Relaxed surfaces of Rh7In3 (C2/m)

Miller indices refer to the conventional cell with roughly a = 14.3 Å, b = 4.1 Å, c = 5.6 Å, beta = 105.0°. A slab's termination, or an adsorbate's site, needn't be the most stable one. Unless it was free, the lattice is the bulk crystal's, which may come from another functional.

A (11-2) slab with In4 beyond the crystal's formula (19 In and 35 Rh atoms), relaxed in r2SCAN:
54
Lattice="7.387 0 0 3.5856 9.1365 0 0 0 28.0504" pbc="T T F"
In 10.315 7.686 7.348
In 4.459 1.334 7.448
In 7.125 7.286 9.224
In 7.784 1.776 9.329
In 4.715 5.396 9.323
Rh 9.27 9.064 9.433
Rh 5.21 2.783 9.508
Rh 9.585 6.266 9.539
Rh 4.445 8.142 9.523
Rh 2.966 0.827 9.57
Rh 2.544 3.562 9.626
Rh 7.404 4.531 9.589
Rh 7.16 0.362 11.75
In 4.643 1.268 11.676
Rh 6.791 3.068 11.713
Rh 4.168 3.999 11.722
Rh 6.282 5.852 11.692
Rh 8.514 7.66 11.707
Rh 1.907 2.168 11.756
In 8.923 4.92 11.824
Rh 3.717 6.689 11.766
In 5.846 8.523 11.836
In 5.744 4.395 13.947
Rh 6.029 1.637 14.007
Rh 8.239 3.473 14.025
Rh 3.061 5.309 14.043
Rh 7.863 6.254 13.973
Rh 5.257 7.087 14.04
In 10.032 8.041 14.025
Rh 7.42 8.996 14.01
Rh 1.228 0.692 14.077
In 3.346 2.551 14.103
In 7.554 2.026 16.226
In 6.83 7.56 16.215
Rh 5.373 0.257 16.284
Rh 4.922 2.947 16.328
Rh 2.299 3.878 16.337
Rh 7.184 4.778 16.294
Rh 9.318 6.584 16.301
Rh 4.162 8.422 16.344
Rh 2.809 1.094 16.358
In 4.448 5.679 16.375
Rh 6.547 3.384 18.425
Rh 6.893 0.68 18.512
Rh 1.687 2.415 18.462
Rh 3.881 4.163 18.543
Rh 6.125 6.119 18.48
Rh 8.231 7.94 18.528
Rh 3.406 7.019 18.618
In 4.376 1.55 18.727
In 8.693 5.17 18.722
In 5.552 8.796 18.826
In 4.631 5.612 20.603
In 9.748 8.396 20.702

A (11-2) slab with In6 beyond the crystal's formula (36 In and 70 Rh atoms), relaxed in r2SCAN:
106
Lattice="9.8149 0 0 4.4176 13.7527 0 0 0 28.0504" pbc="T T F"
In 8.219 0.065 7.353
In 7.752 11.049 7.426
In 9.98 3.227 7.459
In 6.688 2.909 9.242
In 4.003 9.771 9.182
In 1.782 0.251 9.342
In 4.063 4.471 9.295
In 8.938 7.155 9.288
Rh 9.124 1.549 9.423
In 11.139 11.316 9.355
Rh 6.637 0.239 9.547
Rh 1.806 3.033 9.503
Rh 6.448 8.42 9.534
Rh 8.866 9.88 9.509
Rh 13.599 12.571 9.528
Rh 4.217 1.638 9.581
Rh 8.951 4.437 9.569
Rh 6.484 5.793 9.578
Rh 11.399 5.806 9.613
Rh 4 7.125 9.605
Rh 11.361 8.511 9.579
Rh 6.259 11.23 9.59
Rh 8.652 12.676 9.575
Rh 2.636 1.663 11.71
Rh 7.537 1.749 11.708
In 9.991 3.017 11.661
Rh 5.039 3.164 11.678
Rh 2.55 4.452 11.701
Rh 9.837 5.897 11.738
Rh 7.398 7.225 11.747
Rh 4.832 8.633 11.717
Rh 9.77 8.555 11.697
In 7.296 9.903 11.707
Rh 12.158 10.044 11.695
Rh 9.649 11.33 11.735
Rh 0.248 0.343 11.752
In 5.133 0.355 11.818
In 7.371 4.548 11.833
Rh 4.878 5.845 11.765
In 2.438 7.243 11.822
In 4.663 11.426 11.839
Rh 11.997 12.737 11.782
Rh 7.125 12.763 11.757
In 3.492 3.132 13.934
Rh 3.544 0.476 14.025
In 8.452 0.476 14.025
Rh 5.994 1.841 13.968
Rh 1.034 1.86 13.998
Rh 8.393 3.254 14.003
Rh 5.822 4.572 14.039
Rh 3.359 5.975 14.041
In 5.753 7.352 14.025
Rh 10.66 7.352 14.025
Rh 3.292 8.714 13.979
Rh 8.146 8.729 14.009
In 10.604 10.011 13.953
Rh 5.684 10.132 14.011
Rh 12.928 11.451 14.048
In 10.716 4.693 14.097
Rh 8.214 5.99 14.072
In 8.014 11.572 14.116
Rh 10.472 12.844 14.052
Rh 5.512 12.863 14.082
In 1.956 0.596 16.233
In 6.843 3.278 16.212
In 9.068 7.461 16.229
In 4.135 10.156 16.217
Rh 6.841 0.609 16.299
Rh 4.381 1.941 16.294
Rh 9.324 1.968 16.269
Rh 1.857 3.375 16.315
In 4.21 4.802 16.343
Rh 6.674 6.071 16.334
Rh 4.108 7.479 16.303
Rh 11.484 8.808 16.313
Rh 6.627 8.86 16.285
Rh 8.956 10.253 16.349
Rh 8.87 13.042 16.341
Rh 13.784 12.955 16.342
Rh 9.163 4.661 16.356
Rh 11.551 6.15 16.354
Rh 6.467 11.541 16.372
In 11.33 11.687 16.389
Rh 7.506 7.579 18.445
Rh 9.922 8.898 18.437
Rh 0.452 0.713 18.503
Rh 2.854 2.028 18.476
Rh 7.722 2.134 18.522
Rh 5.247 3.474 18.461
Rh 2.64 4.824 18.542
Rh 9.96 6.193 18.471
Rh 5.058 6.284 18.516
Rh 5.022 8.911 18.473
Rh 12.37 10.267 18.482
Rh 9.7 11.671 18.547
Rh 7.289 13.066 18.47
Rh 12.196 13.156 18.627
In 5.306 0.701 18.708
In 10.182 3.388 18.695
In 2.568 7.549 18.762
In 7.443 10.234 18.755
In 4.818 11.795 18.808
In 7.503 4.933 18.869
In 3.754 3.656 20.624
In 11.341 11.477 20.592
In 8.684 0.887 20.698

A (11-2) slab with In10 beyond the crystal's formula (34 In and 56 Rh atoms), relaxed in r2SCAN:
90
Lattice="9.8149 0 0 4.4176 13.7527 0 0 0 25.9028" pbc="T T F"
In 3.177 2.311 7.232
In 8.229 0.091 7.419
In 5.497 6.956 7.429
In 9.866 3.178 7.473
In 7.29 10.118 7.518
In 6.691 2.907 9.263
In 3.981 9.795 9.268
In 8.921 7.161 9.379
In 11.15 11.324 9.398
In 1.789 0.254 9.472
Rh 9.11 1.556 9.506
Rh 1.757 3.078 9.504
In 4.051 4.486 9.479
Rh 6.424 8.44 9.495
Rh 6.641 0.232 9.628
Rh 4.254 1.624 9.55
Rh 8.969 4.419 9.626
Rh 6.504 5.715 9.596
Rh 3.931 7.14 9.641
Rh 8.891 9.917 9.605
Rh 13.605 12.574 9.594
Rh 11.358 5.84 9.686
Rh 11.345 8.526 9.671
Rh 6.26 11.268 9.671
Rh 8.669 12.672 9.68
In 9.975 3.014 11.735
Rh 0.244 0.351 11.799
Rh 2.633 1.706 11.769
Rh 7.508 1.768 11.771
Rh 5.044 3.159 11.752
Rh 2.516 4.449 11.785
Rh 9.82 5.901 11.817
Rh 7.382 7.232 11.774
Rh 9.754 8.568 11.802
Rh 4.818 8.666 11.756
In 7.278 9.893 11.783
Rh 12.164 10.042 11.767
Rh 9.639 11.345 11.791
Rh 11.975 12.723 11.847
Rh 7.14 12.765 11.846
In 5.114 0.382 11.906
In 7.362 4.554 11.916
Rh 4.868 5.855 11.86
In 2.423 7.236 11.936
In 4.659 11.44 11.933
In 8.45 0.451 13.996
In 3.507 3.145 13.97
In 5.744 7.349 13.967
Rh 3.298 8.73 14.043
In 10.619 10.031 13.987
Rh 3.505 0.482 14.104
Rh 1.026 1.82 14.056
Rh 6.006 1.862 14.056
Rh 8.342 3.24 14.112
Rh 5.817 4.543 14.135
In 10.703 4.693 14.12
Rh 3.349 5.92 14.147
Rh 8.227 6.018 14.1
Rh 10.599 7.353 14.129
Rh 8.161 8.685 14.086
Rh 5.65 10.137 14.117
Rh 10.473 12.817 14.132
Rh 5.533 12.88 14.134
Rh 12.937 11.426 14.151
In 8.006 11.571 14.168
Rh 9.312 1.913 16.223
Rh 1.906 3.318 16.232
Rh 6.636 6.059 16.232
Rh 6.623 8.745 16.217
Rh 6.923 0.601 16.274
Rh 4.376 2.011 16.308
Rh 9.09 4.668 16.298
Rh 4.236 7.445 16.261
Rh 11.477 8.87 16.307
Rh 9.012 10.167 16.277
In 1.96 0.578 16.431
Rh 11.557 6.145 16.408
In 4.116 10.1 16.424
Rh 6.409 11.508 16.398
Rh 8.871 13.029 16.397
Rh 13.727 12.962 16.353
In 6.831 3.262 16.505
In 9.06 7.424 16.524
In 4.185 4.79 16.635
In 11.29 11.678 16.64
In 10.691 4.468 18.385
In 8.115 11.408 18.43
In 5.334 0.742 18.484
In 2.669 7.63 18.474
In 4.989 12.274 18.671

A (11-2) slab with In2 beyond the crystal's formula (17 In and 35 Rh atoms), relaxed in r2SCAN:
52
Lattice="7.387 0 0 3.5856 9.1365 0 0 0 28.0504" pbc="T T F"
In 10.24 7.772 7.387
In 7.115 7.331 9.212
In 7.784 1.775 9.304
In 4.702 5.38 9.316
Rh 5.135 2.7 9.541
Rh 9.571 6.293 9.546
Rh 4.441 8.162 9.515
Rh 9.237 9.133 9.521
Rh 3.052 0.917 9.6
Rh 2.525 3.566 9.63
Rh 7.39 4.53 9.554
Rh 1.885 2.164 11.745
Rh 6.765 3.065 11.67
Rh 4.158 4.001 11.705
Rh 6.272 5.869 11.658
Rh 8.517 7.645 11.736
Rh 7.166 0.364 11.759
In 4.636 1.261 11.762
In 8.898 4.912 11.809
Rh 3.712 6.687 11.764
In 5.853 8.541 11.804
In 5.749 4.394 13.917
Rh 6.044 1.645 14.037
Rh 8.239 3.473 14.025
Rh 3.047 5.301 14.014
Rh 7.854 6.238 13.978
Rh 5.272 7.103 14.018
In 10.032 8.041 14.025
Rh 7.405 8.979 14.033
Rh 1.236 0.708 14.073
In 3.342 2.552 14.133
In 7.58 2.034 16.242
In 6.823 7.542 16.246
Rh 5.379 0.259 16.286
Rh 4.932 2.945 16.346
Rh 7.205 4.782 16.305
In 4.454 5.685 16.288
Rh 9.312 6.582 16.291
Rh 4.159 8.437 16.315
Rh 2.819 1.077 16.392
Rh 2.326 3.881 16.381
Rh 6.566 3.38 18.421
Rh 6.906 0.653 18.505
Rh 1.701 2.416 18.497
Rh 3.956 4.246 18.509
Rh 6.039 6.029 18.45
Rh 3.439 6.95 18.53
Rh 8.235 7.92 18.536
In 4.389 1.566 18.734
In 8.694 5.171 18.746
In 5.561 8.752 18.838
In 9.824 8.31 20.663

A (11-2) slab with In9Rh5 beyond the crystal's formula (21 In and 33 Rh atoms), relaxed in r2SCAN:
54
Lattice="7.387 0 0 3.5856 9.1365 0 0 0 28.1879" pbc="T T F"
In 6.543 3.695 7.215
In 3.574 2.237 7.475
In 7.04 7.134 9.247
In 9.34 8.976 9.29
In 8.003 1.73 9.535
Rh 5.334 2.625 9.453
In 4.707 5.328 9.468
Rh 3.165 0.69 9.619
Rh 2.648 3.525 9.621
Rh 7.461 4.488 9.563
Rh 9.589 6.252 9.632
Rh 4.463 8.084 9.6
In 4.657 1.301 11.784
Rh 6.795 3.084 11.775
Rh 4.187 3.978 11.792
Rh 6.293 5.834 11.772
Rh 3.683 6.705 11.81
Rh 8.499 7.66 11.761
Rh 7.158 0.345 11.851
Rh 1.967 2.144 11.896
In 8.926 4.878 11.857
In 5.858 8.519 11.886
In 5.733 4.385 13.994
Rh 7.86 6.244 14.02
Rh 6.049 1.627 14.106
Rh 8.239 3.473 14.094
Rh 3.042 5.319 14.082
Rh 5.249 7.089 14.09
In 10.032 8.041 14.094
Rh 7.427 8.993 14.098
Rh 1.23 0.702 14.168
In 3.357 2.561 14.194
In 7.552 2.068 16.331
Rh 7.124 4.802 16.292
Rh 9.32 6.601 16.337
In 6.819 7.564 16.302
Rh 5.408 0.241 16.378
Rh 2.797 1.112 16.416
Rh 4.904 2.968 16.396
Rh 2.295 3.862 16.413
In 4.434 5.645 16.404
Rh 4.177 8.423 16.427
Rh 6.889 0.694 18.556
Rh 1.63 2.458 18.625
Rh 6.443 3.422 18.566
Rh 5.926 6.256 18.569
Rh 8.213 7.999 18.588
In 4.383 1.618 18.72
Rh 3.757 4.321 18.735
In 8.474 5.216 18.653
In 3.337 7.107 18.897
In 5.636 8.948 18.941
In 5.517 4.709 20.713
In 2.548 3.251 20.973

A (11-2) slab with In2 beyond the crystal's formula (32 In and 70 Rh atoms), relaxed in r2SCAN:
102
Lattice="9.8149 0 0 4.4176 13.7527 0 0 0 28.0504" pbc="T T F"
In 8.274 0.185 7.384
In 6.729 2.94 9.227
In 4.043 9.803 9.197
In 1.8 0.271 9.298
In 4.044 4.471 9.287
In 8.938 7.156 9.29
In 11.146 11.337 9.322
Rh 6.663 0.268 9.547
Rh 9.182 1.616 9.521
Rh 1.697 3.082 9.538
Rh 8.811 9.947 9.548
Rh 13.638 12.606 9.516
Rh 4.218 1.653 9.551
Rh 9.088 4.38 9.588
Rh 6.5 5.791 9.561
Rh 11.393 5.821 9.626
Rh 4.022 7.143 9.61
Rh 6.474 8.447 9.586
Rh 11.365 8.532 9.554
Rh 6.387 11.237 9.597
Rh 8.663 12.701 9.627
Rh 2.626 1.692 11.668
Rh 7.53 1.744 11.736
Rh 5.055 3.183 11.656
Rh 2.56 4.46 11.687
Rh 9.831 5.913 11.737
Rh 4.822 8.633 11.742
Rh 9.753 8.574 11.66
Rh 12.169 10.063 11.67
Rh 9.661 11.343 11.706
Rh 7.119 12.785 11.739
Rh 0.261 0.343 11.758
In 5.125 0.386 11.807
In 9.987 3.026 11.756
In 7.397 4.55 11.797
Rh 4.883 5.854 11.758
Rh 7.4 7.22 11.763
In 2.427 7.263 11.81
In 7.287 9.905 11.765
In 4.689 11.428 11.804
Rh 12.002 12.741 11.766
In 3.494 3.128 13.916
In 10.6 10.006 13.923
Rh 3.544 0.476 14.025
In 8.452 0.476 14.025
Rh 5.98 1.844 13.978
Rh 1.044 1.851 14.033
Rh 8.369 3.263 14.026
Rh 5.844 4.567 14.015
Rh 3.356 5.979 14.014
In 5.753 7.352 14.025
Rh 10.66 7.352 14.025
Rh 3.274 8.719 13.979
Rh 8.15 8.725 14.036
Rh 5.662 10.137 14.035
Rh 12.952 11.441 14.024
Rh 10.462 12.853 14.017
In 10.721 4.698 14.128
Rh 8.232 5.985 14.071
In 8.012 11.576 14.135
Rh 5.526 12.86 14.073
In 1.963 0.566 16.244
In 6.817 3.276 16.246
In 9.079 7.441 16.24
Rh 6.828 0.609 16.292
Rh 4.387 1.919 16.311
Rh 9.319 1.963 16.284
Rh 1.845 3.362 16.344
In 4.219 4.8 16.285
Rh 6.684 6.071 16.309
Rh 4.106 7.485 16.288
Rh 11.49 8.791 16.314
Rh 6.623 8.85 16.292
In 4.109 10.154 16.253
In 11.333 11.678 16.295
Rh 13.791 12.96 16.314
Rh 9.151 4.641 16.381
Rh 11.567 6.13 16.391
Rh 8.946 10.244 16.363
Rh 6.451 11.522 16.394
Rh 8.88 13.013 16.383
Rh 2.843 2.003 18.423
Rh 7.484 7.561 18.441
Rh 9.928 8.884 18.425
Rh 0.426 0.684 18.504
Rh 7.682 2.098 18.535
Rh 5.119 3.467 18.453
Rh 2.695 4.758 18.503
Rh 9.956 6.173 18.496
Rh 5.032 6.257 18.465
Rh 5.006 8.913 18.49
Rh 12.233 10.324 18.462
Rh 9.809 11.622 18.512
Rh 7.288 13.051 18.5
Rh 12.139 13.088 18.53
In 10.175 3.367 18.729
In 5.289 0.681 18.752
In 2.568 7.548 18.76
In 7.462 10.233 18.763
In 4.777 11.764 18.824
In 7.462 4.901 18.853
In 8.629 0.767 20.666

A (11-2) slab (15 In and 35 Rh atoms), relaxed in r2SCAN:
50
Lattice="7.387 0 0 3.5856 9.1365 0 0 0 23.6178" pbc="T T F"
In 6.008 4.201 6.996
In 3.598 2.246 7.083
In 10.275 7.783 7.07
Rh 6.288 1.41 7.336
Rh 3.253 5.016 7.35
Rh 7.627 8.689 7.328
Rh 1.439 0.446 7.409
Rh 8.484 3.206 7.394
Rh 8.164 5.966 7.369
Rh 5.528 6.905 7.37
Rh 9.254 9.057 9.445
Rh 3.061 0.858 9.476
Rh 5.156 2.713 9.453
Rh 2.611 3.532 9.545
Rh 7.387 4.491 9.526
Rh 9.646 6.377 9.543
In 7.104 7.254 9.541
Rh 4.367 8.156 9.515
In 7.792 1.76 9.594
In 4.741 5.393 9.581
In 4.64 1.236 11.707
Rh 7.129 0.321 11.809
Rh 1.936 2.154 11.804
Rh 6.744 3.083 11.763
Rh 4.159 3.953 11.807
In 8.922 4.889 11.809
Rh 6.298 5.825 11.811
Rh 8.522 7.624 11.814
Rh 3.714 6.694 11.854
In 5.818 8.542 11.911
In 5.717 4.384 14.037
In 10.052 8.017 14.024
Rh 6.091 1.621 14.102
In 3.354 2.524 14.077
Rh 8.199 3.401 14.074
Rh 3.071 5.287 14.092
Rh 7.847 6.246 14.073
Rh 7.397 8.92 14.141
Rh 1.204 0.721 14.173
Rh 5.301 7.065 14.165
Rh 5.433 0.195 16.209
Rh 4.93 2.872 16.248
Rh 2.294 3.812 16.249
Rh 9.36 6.572 16.224
Rh 2.831 1.089 16.29
Rh 7.204 4.762 16.268
Rh 4.17 8.367 16.282
In 7.57 1.994 16.548
In 6.86 7.532 16.535
In 4.45 5.577 16.622

A (11-2) slab with In6 beyond the crystal's formula (18 In and 28 Rh atoms), relaxed in r2SCAN:
46
Lattice="7.387 0 0 3.5856 9.1365 0 0 0 25.9028" pbc="T T F"
In 6.387 3.809 7.234
In 10.309 7.693 7.421
In 4.473 1.205 7.464
In 7.117 7.3 9.255
In 7.797 1.772 9.467
Rh 5.162 2.763 9.51
In 4.698 5.416 9.493
Rh 9.266 9.056 9.518
Rh 2.987 0.83 9.624
Rh 7.416 4.568 9.553
Rh 9.577 6.283 9.632
Rh 4.454 8.149 9.59
Rh 2.539 3.572 9.689
In 4.638 1.262 11.747
Rh 7.149 0.365 11.804
Rh 1.906 2.167 11.841
Rh 6.757 3.086 11.772
Rh 4.158 3.977 11.799
Rh 6.283 5.851 11.78
Rh 8.474 7.641 11.775
In 8.902 4.9 11.904
Rh 3.709 6.68 11.855
In 5.834 8.526 11.91
In 5.732 4.404 13.993
Rh 7.858 6.25 14.047
In 10.051 8.031 13.998
Rh 1.224 0.707 14.131
Rh 6.075 1.627 14.062
Rh 8.219 3.428 14.099
Rh 3.093 5.289 14.128
Rh 5.284 7.079 14.122
Rh 7.409 8.953 14.104
In 3.343 2.531 14.156
Rh 5.442 0.221 16.214
Rh 4.994 2.964 16.279
Rh 7.113 4.781 16.313
Rh 9.377 6.647 16.271
Rh 2.819 1.031 16.393
In 7.572 2.022 16.436
Rh 2.301 3.875 16.385
In 6.868 7.514 16.41
Rh 4.151 8.363 16.35
In 4.45 5.631 16.648
In 3.508 2.589 18.439
In 8.645 5.237 18.481
In 5.18 9.121 18.669

A (11-2) slab with In8Rh2 beyond the crystal's formula (32 In and 58 Rh atoms), relaxed in r2SCAN:
90
Lattice="7.387 0 0 -0.2157 18.273 0 0 0 25.9028" pbc="T T F"
In 2.86 12.837 7.197
In 6.902 11.744 7.374
In 6.399 16.533 7.394
In 4.454 1.36 7.504
Rh 5.304 13.942 7.575
In 7.115 7.328 9.248
In 3.308 16.453 9.227
In 0.397 1.806 9.374
In 4.709 5.416 9.379
Rh 1.393 11.804 9.38
In 4.008 10.874 9.486
In 0.918 14.501 9.482
Rh 0.627 17.255 9.536
Rh 5.47 18.193 9.451
Rh 2.949 0.844 9.618
Rh 5.216 2.798 9.571
Rh 4.376 8.136 9.624
Rh 1.885 9.064 9.577
Rh 6.632 10.004 9.558
Rh 3.617 13.708 9.636
Rh 2.548 3.606 9.692
Rh 0.024 4.572 9.659
Rh 2.205 6.329 9.698
Rh 5.767 15.425 9.725
Rh 6.149 12.723 9.751
Rh 7.152 0.389 11.75
In 4.632 1.254 11.723
In 0.828 10.413 11.738
Rh 1.909 2.178 11.814
Rh 6.782 3.094 11.782
Rh 4.179 3.983 11.783
Rh 6.281 5.848 11.781
Rh 3.733 6.663 11.843
Rh 1.073 7.649 11.774
Rh 3.341 9.51 11.806
Rh 2.957 12.22 11.792
Rh 0.387 13.096 11.829
Rh 2.474 14.977 11.785
Rh 4.659 16.79 11.771
In 1.538 4.917 11.927
In 5.836 8.531 11.874
Rh 5.492 11.281 11.866
Rh -0.077 15.806 11.863
In 2.013 17.659 11.871
In 5.107 14.02 11.966
In 6.244 17.183 13.937
Rh 6.075 1.649 14.037
In 5.731 4.399 14.029
In 2.642 8.013 13.975
In 1.951 13.544 14.032
Rh 4.041 15.397 14.04
Rh 1.223 0.71 14.11
Rh 0.839 3.42 14.096
Rh 3.107 5.281 14.129
Rh 0.447 6.267 14.06
Rh 5.286 7.082 14.122
Rh 0.001 8.947 14.119
Rh 4.785 9.837 14.121
Rh 2.271 10.752 14.089
Rh 6.693 14.414 14.131
Rh 1.491 16.226 14.118
Rh 3.577 18.107 14.074
In 3.352 2.517 14.165
In 6.935 11.677 14.18
Rh 4.415 12.541 14.153
Rh 5.418 0.207 16.152
Rh 1.975 6.601 16.204
Rh 4.156 8.358 16.244
Rh 1.632 9.324 16.211
Rh 5.584 15.778 16.178
Rh 4.935 2.926 16.344
Rh 2.295 3.866 16.326
Rh 7.191 4.794 16.279
Rh 6.351 10.132 16.332
Rh 1.23 12.086 16.285
Rh 0.347 17.495 16.267
In 0.172 2.056 16.417
Rh 3.337 13.948 16.367
In 3.046 16.702 16.421
Rh 2.787 1.126 16.523
In 6.858 7.514 16.524
In 3.783 11.124 16.529
Rh 5.881 13.01 16.452
In 4.452 5.602 16.655
In 0.656 14.751 16.676
Rh 6.047 17.261 18.328
In 7.113 11.57 18.399
In 4.665 1.186 18.529
In 4.952 14.67 18.509
In 1.32 0.093 18.706

A (11-2) slab with In10Rh2 beyond the crystal's formula (34 In and 58 Rh atoms), relaxed in r2SCAN:
92
Lattice="7.387 0 0 -0.2157 18.273 0 0 0 30.1981" pbc="T T F"
In 1.78 17.995 9.3
In 3.46 2.688 9.532
In 6.307 16.815 9.509
Rh 4.49 0.282 9.628
In 2.944 7.668 9.552
In 0.634 10.467 9.668
In 7.116 7.283 11.405
In 3.37 16.38 11.441
In 4.002 10.887 11.515
In 0.947 14.501 11.535
In 0.398 1.807 11.591
In 4.726 5.311 11.581
Rh 1.891 9.049 11.624
Rh 0.646 17.252 11.629
Rh 5.172 2.612 11.67
Rh 4.449 8.074 11.742
Rh 1.433 11.895 11.724
Rh 3.014 0.876 11.762
Rh 2.52 3.6 11.807
Rh 0.017 4.562 11.802
Rh 2.197 6.27 11.783
Rh 6.558 9.937 11.807
Rh 6.148 12.676 11.832
Rh 3.635 13.644 11.812
Rh 5.822 15.372 11.766
Rh 5.534 18.145 11.805
In 4.625 1.251 13.948
Rh 6.756 3.083 13.924
Rh 6.29 5.851 13.891
Rh 1.09 7.649 13.897
Rh 3.365 9.504 13.904
In 0.844 10.381 13.889
Rh 2.971 12.208 13.931
Rh 0.372 13.124 13.932
Rh 2.489 14.977 13.937
Rh 4.654 16.756 13.933
Rh 7.17 0.38 13.961
Rh 1.899 2.159 14.004
Rh 4.148 3.954 13.955
Rh 3.717 6.649 14.002
Rh 5.477 11.3 13.961
Rh -0.078 15.824 13.964
In 2.026 17.659 14.015
In 1.525 4.898 14.094
In 5.83 8.505 14.076
In 5.129 14.038 14.071
In 5.737 4.425 16.122
In 2.655 8.033 16.104
In 6.222 17.166 16.127
Rh 6.09 1.63 16.237
Rh 0.463 6.281 16.196
Rh 0.032 8.976 16.243
Rh 2.281 10.771 16.194
In 6.942 11.679 16.25
Rh 4.397 12.55 16.237
In 1.938 13.544 16.183
Rh 4.043 15.379 16.234
Rh 1.209 0.722 16.267
In 3.336 2.549 16.309
Rh 0.815 3.426 16.294
Rh 3.09 5.281 16.301
Rh 5.277 7.08 16.307
Rh 4.811 9.847 16.274
Rh 6.697 14.448 16.265
Rh 1.475 16.226 16.261
Rh 3.592 18.079 16.266
Rh 5.418 0.254 18.366
Rh 5.009 2.993 18.391
Rh 1.983 6.661 18.415
Rh 4.163 8.368 18.396
Rh 1.66 9.33 18.391
Rh 1.166 12.054 18.436
Rh 5.817 13.058 18.393
Rh 5.529 15.831 18.432
Rh 0.33 17.56 18.386
Rh 2.747 1.035 18.474
Rh 7.118 4.856 18.456
Rh 6.395 10.318 18.528
Rh 2.289 3.881 18.574
In 6.841 7.619 18.617
In 3.782 11.123 18.607
Rh 3.318 13.951 18.569
In 0.178 2.043 18.683
In 3.017 16.702 18.663
In 4.451 5.647 18.793
In 0.594 14.824 18.757
In 3.546 2.463 20.53
In 1.236 5.262 20.646
Rh 7.077 12.648 20.57
In 0.72 10.242 20.666
In 5.044 14.388 20.689
In 2.184 13.209 20.898

A (11-2) slab with In11Rh5 beyond the crystal's formula (38 In and 68 Rh atoms), relaxed in r2SCAN:
106
Lattice="9.8149 0 0 4.4176 13.7527 0 0 0 28.0504" pbc="T T F"
In 5.56 6.999 7.345
In 8.223 0.059 7.365
In 7.309 10.004 7.429
In 9.974 3.216 7.463
In 6.692 2.91 9.232
In 1.795 0.278 9.329
In 4.072 4.422 9.323
In 4.024 9.773 9.289
Rh 9.119 1.553 9.438
In 8.978 7.199 9.421
In 11.158 11.328 9.381
Rh 1.797 3.04 9.508
Rh 6.49 5.735 9.529
Rh 3.95 7.082 9.54
Rh 6.445 8.437 9.452
Rh 13.632 12.555 9.517
Rh 6.645 0.257 9.563
Rh 4.232 1.642 9.594
Rh 8.938 4.454 9.552
Rh 11.408 5.722 9.635
Rh 8.851 9.978 9.559
Rh 6.331 11.284 9.558
Rh 8.683 12.713 9.647
Rh 0.258 0.354 11.74
Rh 2.646 1.683 11.717
Rh 7.555 1.777 11.726
In 9.99 3.038 11.659
Rh 5.046 3.176 11.71
Rh 2.549 4.462 11.747
In 2.373 7.322 11.721
Rh 4.822 8.621 11.716
Rh 9.738 8.6 11.717
In 7.272 9.89 11.724
Rh 12.154 10.07 11.673
Rh 9.676 11.341 11.738
In 5.15 0.38 11.84
In 7.371 4.565 11.838
Rh 4.859 5.866 11.779
Rh 9.839 5.893 11.768
Rh 7.356 7.223 11.785
In 4.685 11.434 11.83
Rh 7.132 12.784 11.759
Rh 12.012 12.768 11.782
Rh 3.544 0.476 14.025
In 8.452 0.476 14.025
Rh 5.997 1.843 13.984
Rh 1.022 1.862 13.99
In 3.49 3.131 13.955
Rh 8.383 3.265 14.025
Rh 5.816 4.578 14.038
Rh 3.336 5.997 14.001
In 5.753 7.352 14.025
Rh 10.66 7.352 14.025
Rh 3.285 8.714 13.954
Rh 8.17 8.708 14.05
In 10.611 10.012 13.952
Rh 5.69 10.126 14.012
Rh 12.938 11.439 14.026
In 10.71 4.692 14.099
Rh 8.221 5.99 14.097
In 8.016 11.574 14.095
Rh 10.484 12.842 14.061
Rh 5.509 12.862 14.066
In 1.938 0.572 16.21
In 6.82 3.271 16.221
In 4.135 10.139 16.212
Rh 6.83 0.597 16.311
Rh 4.374 1.921 16.291
Rh 9.309 1.937 16.269
Rh 1.83 3.363 16.313
In 4.234 4.814 16.326
Rh 6.684 6.083 16.334
Rh 11.582 6.104 16.334
In 9.133 7.383 16.33
Rh 4.15 7.481 16.266
Rh 6.647 8.838 16.271
Rh 11.481 8.811 16.283
Rh 8.957 10.242 16.303
Rh 6.46 11.529 16.34
Rh 13.766 12.928 16.325
Rh 8.86 13.021 16.333
Rh 9.167 4.635 16.377
In 11.33 11.667 16.392
Rh 2.823 1.992 18.404
Rh 9.913 8.983 18.415
Rh 0.443 0.694 18.488
Rh 7.689 2.15 18.534
Rh 5.175 3.421 18.493
Rh 2.655 4.726 18.492
Rh 7.556 7.623 18.51
Rh 5.016 8.969 18.521
Rh 12.383 10.25 18.498
Rh 9.709 11.665 18.543
Rh 7.274 13.062 18.456
Rh 5.06 6.267 18.599
In 2.528 7.505 18.629
Rh 12.202 13.151 18.612
In 5.294 0.674 18.721
In 10.163 3.376 18.669
In 7.434 10.282 18.727
In 7.482 4.931 18.762
In 4.813 11.794 18.819
In 4.197 4.701 20.622
In 11.347 11.489 20.588
In 8.68 0.893 20.685
In 5.946 7.705 20.705
